Relaxed surfaces of CuNb2O6 (C2/c)

Miller indices refer to the conventional cell with roughly a = 9.4 Å, b = 3.8 Å, c = 13.5 Å, beta = 113.0°. A slab's termination, or an adsorbate's site, needn't be the most stable one. Unless it was free, the lattice is the bulk crystal's, which may come from another functional.

A (101) slab (8 Cu, 16 Nb and 48 O atoms), relaxed in r2SCAN:
72
Lattice="3.8242 0 0 0 19.1324 0 0 0 27.5174" pbc="T T F"
O 3.613 3.009 7.39
O 2.124 12.575 7.39
O 0.07 7.504 8.742
O 1.842 17.07 8.742
O 3.581 0.162 8.934
O 2.155 9.728 8.935
Nb 3.604 2.396 8.973
Nb 2.132 11.962 8.973
O 1.693 1.785 9.148
O 0.22 11.352 9.148
Nb 0.282 9.199 9.359
Nb 1.63 18.765 9.359
Cu 3.743 5.858 9.582
Cu 1.994 15.424 9.582
O 3.632 4.008 10.049
O 2.104 13.574 10.049
O 1.845 6.227 10.395
O 0.067 15.793 10.395
O 0.451 8.997 11.12
O 1.461 18.563 11.12
O 3.698 1.702 11.497
O 2.038 11.268 11.497
O 1.735 3.96 12.116
O 0.177 13.527 12.116
Nb 3.668 3.387 12.206
Nb 1.772 6.101 12.236
Nb 2.069 12.953 12.206
Nb 0.14 15.667 12.236
O 3.694 5.656 12.346
Cu 1.966 9.557 12.336
O 2.043 15.222 12.346
Cu 3.77 19.123 12.336
O 1.841 7.771 13.082
O 0.071 17.338 13.082
O 2.282 0.523 13.522
O 3.455 10.089 13.522
O 3.455 3.247 13.996
O 2.282 12.813 13.996
O 1.841 5.565 14.435
O 0.071 15.131 14.435
Cu 1.966 3.779 15.181
O 3.694 7.68 15.171
Cu 3.77 13.345 15.181
O 2.043 17.246 15.171
Nb 2.069 0.383 15.312
Nb 1.772 7.235 15.282
Nb 3.668 9.949 15.312
Nb 0.14 16.801 15.282
O 1.735 9.376 15.401
O 0.177 18.942 15.401
O 2.038 2.068 16.02
O 3.698 11.634 16.02
O 0.451 4.339 16.397
O 1.461 13.906 16.397
O 1.846 7.109 17.122
O 0.067 16.675 17.122
O 3.632 9.328 17.468
O 2.104 18.894 17.468
Cu 3.743 7.478 17.936
Cu 1.994 17.045 17.936
Nb 0.282 4.137 18.159
Nb 1.63 13.703 18.159
O 0.22 1.984 18.37
O 1.693 11.551 18.369
Nb 2.132 1.374 18.544
Nb 3.605 10.94 18.544
O 2.155 3.608 18.583
O 3.581 13.175 18.583
O 0.07 5.832 18.775
O 1.842 15.399 18.775
O 2.124 0.761 20.127
O 3.613 10.327 20.127

A (101) slab (8 Cu, 16 Nb and 48 O atoms), relaxed in r2SCAN with the first 32 atoms held:
72
Lattice="3.8242 0 0 0 19.1324 0 0 0 26.3915" pbc="T T F"
O 3.579 1.772 10.869
O 2.157 11.338 10.869
O 1.581 3.953 11.547
O 0.332 13.519 11.547
Nb 1.585 6.125 11.648
Nb 0.327 15.691 11.648
Cu 0 0 11.674
Nb 3.497 3.441 11.7
Cu 1.912 9.566 11.674
Nb 2.239 13.007 11.7
O 3.493 5.613 11.8
O 2.244 15.18 11.8
O 1.667 7.794 12.479
O 0.245 17.361 12.479
O 2.382 0.53 12.914
O 3.355 10.096 12.914
O 3.355 3.24 13.477
O 2.382 12.806 13.477
O 1.667 5.542 13.913
O 0.245 15.108 13.913
O 3.493 7.723 14.591
O 2.244 17.289 14.591
Nb 2.239 0.329 14.691
Cu 1.912 3.77 14.718
Nb 1.585 7.211 14.744
Nb 3.497 9.895 14.691
Cu 0 13.336 14.718
Nb 0.327 16.777 14.744
O 1.581 9.383 14.844
O 0.332 18.949 14.844
O 2.157 1.998 15.522
O 3.579 11.564 15.522
O 3.6 3.104 6.841
O 2.137 12.67 6.841
O 0.019 7.549 8.131
O 1.893 17.116 8.131
O 3.581 0.21 8.302
O 2.155 9.778 8.302
Nb 3.587 2.47 8.419
Nb 2.15 12.036 8.419
O 1.677 1.838 8.553
O 0.236 11.405 8.553
Nb 0.277 9.257 8.713
Nb 1.635 18.823 8.713
Cu 3.667 5.902 8.96
Cu 2.069 15.468 8.96
O 3.543 4.086 9.472
O 2.193 13.653 9.472
O 1.701 6.28 9.831
O 0.212 15.846 9.831
O 0.428 9.066 10.48
O 1.484 18.632 10.48
O 0.428 4.27 15.911
O 1.484 13.836 15.911
O 1.7 7.057 16.56
O 0.211 16.623 16.56
O 3.543 9.25 16.919
O 2.193 18.816 16.919
Cu 3.668 7.434 17.431
Cu 2.07 17 17.431
Nb 0.277 4.079 17.678
Nb 1.635 13.645 17.678
O 0.235 1.932 17.838
O 1.677 11.497 17.838
Nb 2.149 1.3 17.973
Nb 3.587 10.866 17.973
O 2.155 3.56 18.09
O 3.581 13.125 18.089
O 0.019 5.787 18.261
O 1.893 15.353 18.26
O 2.137 0.666 19.551
O 3.6 10.233 19.551

A (001) slab (4 Cu, 8 Nb and 24 O atoms), relaxed in r2SCAN:
36
Lattice="5.2088 0 0 2.4012 7.1144 0 0 0 26.7985" pbc="T T F"
O 0.782 1.762 7.855
O 4.378 5.754 7.92
Cu 3.035 7.051 7.856
O 6.961 6.452 9.104
O 3.115 2.873 9.238
Nb 1.444 2.287 9.494
Nb 5.248 5.823 9.508
O 5.632 3.937 9.853
O 1.875 0.383 10.018
O 5.026 1.599 10.787
O 3.625 5.178 10.774
Nb 3.989 3.27 11.215
Nb 2.641 6.849 11.273
O 6.11 6.268 11.637
O 2.28 2.733 11.693
O 4.975 3.483 12.708
O 3.568 7.043 12.792
Cu 1.388 2.603 13.399
Cu 5.193 6.161 13.399
O 6.819 5.279 14.006
O 3.011 1.724 14.09
O 5.706 2.474 15.105
O 4.276 6.053 15.161
Nb 2.537 5.472 15.525
Nb 3.997 1.937 15.584
O 4.36 0.029 16.025
O 2.96 3.608 16.011
O 6.111 4.824 16.78
O 2.354 1.27 16.946
Nb 1.333 2.92 17.304
Nb 5.138 6.498 17.29
O 4.87 2.334 17.56
O 3.426 5.87 17.694
O 1.995 3.445 18.944
Cu 2.143 5.27 18.943
O 6.009 6.568 18.878

A (10-2) slab (8 Cu, 16 Nb and 48 O atoms), relaxed in r2SCAN:
72
Lattice="3.8242 0 0 0 18.5916 0 0 0 26.6582" pbc="T T F"
O 3.273 7.822 7.447
O 0.551 17.118 7.447
O 2.411 0.533 7.741
O 1.413 9.829 7.741
O 3.1 4.925 8.157
O 0.725 14.221 8.156
Nb 0.386 0.469 8.272
Nb 3.439 9.764 8.272
O 0.594 2.296 8.603
O 3.231 11.591 8.602
Cu 1.885 3.599 8.683
Cu 1.94 12.895 8.683
Nb 3.3 6.62 8.801
Nb 0.525 15.916 8.801
O 1.396 6.685 9.363
O 2.429 15.981 9.363
O 3.499 8.859 9.873
O 0.325 18.154 9.873
O 1.516 4.114 10.509
O 2.308 13.409 10.509
O 3.332 6.173 10.933
O 0.492 15.469 10.933
O 1.385 1.315 11.505
Nb 1.425 6.242 11.475
O 2.44 10.611 11.505
Nb 2.4 15.538 11.474
Cu 3.823 0.005 11.76
Cu 0.002 9.301 11.76
Nb 1.505 3.024 12.022
O 1.341 7.944 12.016
Nb 2.319 12.32 12.021
O 2.484 17.24 12.016
O 3.409 3.079 12.531
O 0.415 12.375 12.53
O 1.564 5.129 12.976
O 2.26 14.425 12.975
O 3.476 0.47 13.683
O 0.348 9.766 13.682
O 1.497 2.52 14.128
O 2.328 11.816 14.127
Nb 3.417 2.575 14.637
O 0.571 6.951 14.642
Nb 0.407 11.871 14.636
O 3.252 16.247 14.642
Cu 1.91 5.594 14.898
Cu 1.914 14.89 14.898
O 3.297 4.284 15.153
Nb 0.487 8.653 15.183
O 0.527 13.58 15.153
Nb 3.336 17.949 15.184
O 2.404 8.722 15.725
O 1.42 18.018 15.726
O 3.428 1.486 16.149
O 0.396 10.781 16.149
O 2.237 6.036 16.785
O 1.587 15.332 16.785
O 0.517 8.21 17.295
O 3.307 17.506 17.295
Nb 2.436 8.275 17.857
Nb 1.387 17.57 17.857
Cu 3.797 2 17.975
Cu 0.027 11.296 17.975
O 2.506 3.304 18.056
O 1.318 12.599 18.055
Nb 2.297 5.131 18.386
Nb 1.527 14.426 18.386
O 1.187 0.673 18.502
O 2.636 9.969 18.501
O 0.499 5.066 18.918
O 3.325 14.362 18.917
O 2.463 7.073 19.212
O 1.361 16.368 19.212

A (10-2) slab (16 Cu, 32 Nb and 96 O atoms), relaxed in r2SCAN:
144
Lattice="7.6483 0 0 0 18.5916 0 0 0 26.6582" pbc="T T F"
O 3.194 7.835 7.421
O 7.168 7.818 7.414
O 0.495 17.113 7.414
O 4.469 17.131 7.421
O 2.449 0.374 7.63
O 5.214 9.67 7.63
O 6.216 0.714 7.812
O 1.447 10.01 7.812
O 6.724 4.935 8.08
O 0.938 14.231 8.08
Nb 4.199 0.435 8.215
O 3.358 4.928 8.185
Nb 3.464 9.731 8.215
O 4.305 14.224 8.184
Nb 0.41 0.459 8.255
Nb 7.253 9.754 8.255
O 4.075 2.375 8.49
O 3.588 11.671 8.49
O 0.933 2.173 8.632
Cu 5.369 3.729 8.569
O 6.73 11.469 8.632
Cu 2.294 13.024 8.569
Nb 7.107 6.584 8.749
Nb 0.556 15.88 8.749
Cu 2.359 3.375 8.768
Nb 3.31 6.642 8.798
Cu 5.304 12.67 8.768
Nb 4.353 15.938 8.797
O 1.396 6.595 9.296
O 5.227 6.766 9.35
O 6.267 15.89 9.296
O 2.436 16.062 9.35
O 7.321 8.835 9.843
O 3.528 8.873 9.831
O 0.343 18.13 9.843
O 4.135 18.169 9.831
O 1.561 4.106 10.485
O 5.261 4.114 10.476
O 2.402 13.41 10.476
O 6.102 13.402 10.485
O 7.151 6.114 10.873
O 3.335 6.219 10.912
O 0.512 15.41 10.873
O 4.328 15.515 10.912
Nb 1.417 6.21 11.431
Nb 5.259 6.241 11.448
Nb 2.404 15.537 11.448
Nb 6.246 15.506 11.431
O 1.424 1.307 11.489
O 5.154 1.318 11.45
O 2.509 10.614 11.45
O 6.239 10.603 11.489
Cu 3.763 0.021 11.725
Cu 3.899 9.316 11.725
Cu 7.608 9.279 11.734
Cu 0.055 18.575 11.734
Nb 1.499 3.03 11.991
Nb 5.313 3.018 11.986
O 1.286 7.915 11.957
O 5.218 7.943 11.997
Nb 2.35 12.314 11.986
Nb 6.164 12.325 11.991
O 2.445 17.239 11.997
O 6.377 17.211 11.957
O 3.399 3.086 12.514
O 7.221 3.069 12.485
O 0.442 12.365 12.485
O 4.264 12.382 12.514
O 5.383 5.131 12.947
O 2.28 14.427 12.947
O 1.56 5.128 12.951
O 6.103 14.424 12.951
O 7.323 0.461 13.648
O 0.34 9.756 13.648
O 3.456 0.467 13.653
O 4.207 9.763 13.653
O 1.486 2.531 14.121
O 5.311 2.503 14.078
O 2.353 11.799 14.078
O 6.177 11.826 14.121
Nb 3.409 2.578 14.614
Nb 7.227 2.565 14.607
O 0.564 6.937 14.607
O 4.424 6.988 14.639
Nb 0.436 11.861 14.607
Nb 4.254 11.874 14.615
O 7.099 16.233 14.607
O 3.239 16.284 14.639
Cu 1.931 5.602 14.865
Cu 5.698 5.581 14.868
Cu 1.965 14.876 14.868
Cu 5.732 14.898 14.865
O 3.32 4.299 15.116
O 7.076 4.268 15.14
Nb 0.49 8.639 15.144
O 0.587 13.564 15.14
O 4.343 13.595 15.116
Nb 7.174 17.935 15.144
Nb 4.319 8.693 15.178
Nb 3.344 17.989 15.178
O 2.408 8.693 15.685
O 6.238 8.76 15.737
O 5.255 17.989 15.685
O 1.425 18.056 15.737
O 3.472 1.483 16.115
O 7.18 1.489 16.123
O 0.483 10.785 16.123
O 4.192 10.779 16.115
O 5.992 6.001 16.758
O 2.281 6.059 16.759
O 1.671 15.297 16.758
O 5.382 15.354 16.759
O 0.507 8.133 17.219
O 7.156 17.429 17.219
O 4.351 8.289 17.349
O 3.312 17.585 17.348
Cu 4.285 2.206 17.83
Nb 2.42 8.22 17.809
Cu 3.378 11.502 17.83
Nb 5.243 17.515 17.809
Nb 6.301 8.355 17.851
Nb 1.362 17.651 17.851
Cu 7.253 1.892 18.037
O 2.849 3.401 17.973
Cu 0.409 11.188 18.037
O 4.814 12.697 17.973
O 5.964 3.238 18.12
O 1.699 12.534 18.12
Nb 2.316 5.109 18.347
Nb 5.347 14.405 18.347
O 5.303 0.655 18.4
Nb 6.088 5.193 18.379
O 2.36 9.951 18.4
Nb 1.575 14.489 18.379
O 0.975 0.694 18.527
O 6.688 9.99 18.527
O 0.468 4.874 18.759
O 7.195 14.17 18.759
O 4.341 5.232 18.983
O 3.322 14.527 18.983
O 2.372 7.041 19.19
O 6.38 7.088 19.168
O 5.291 16.336 19.19
O 1.283 16.384 19.168
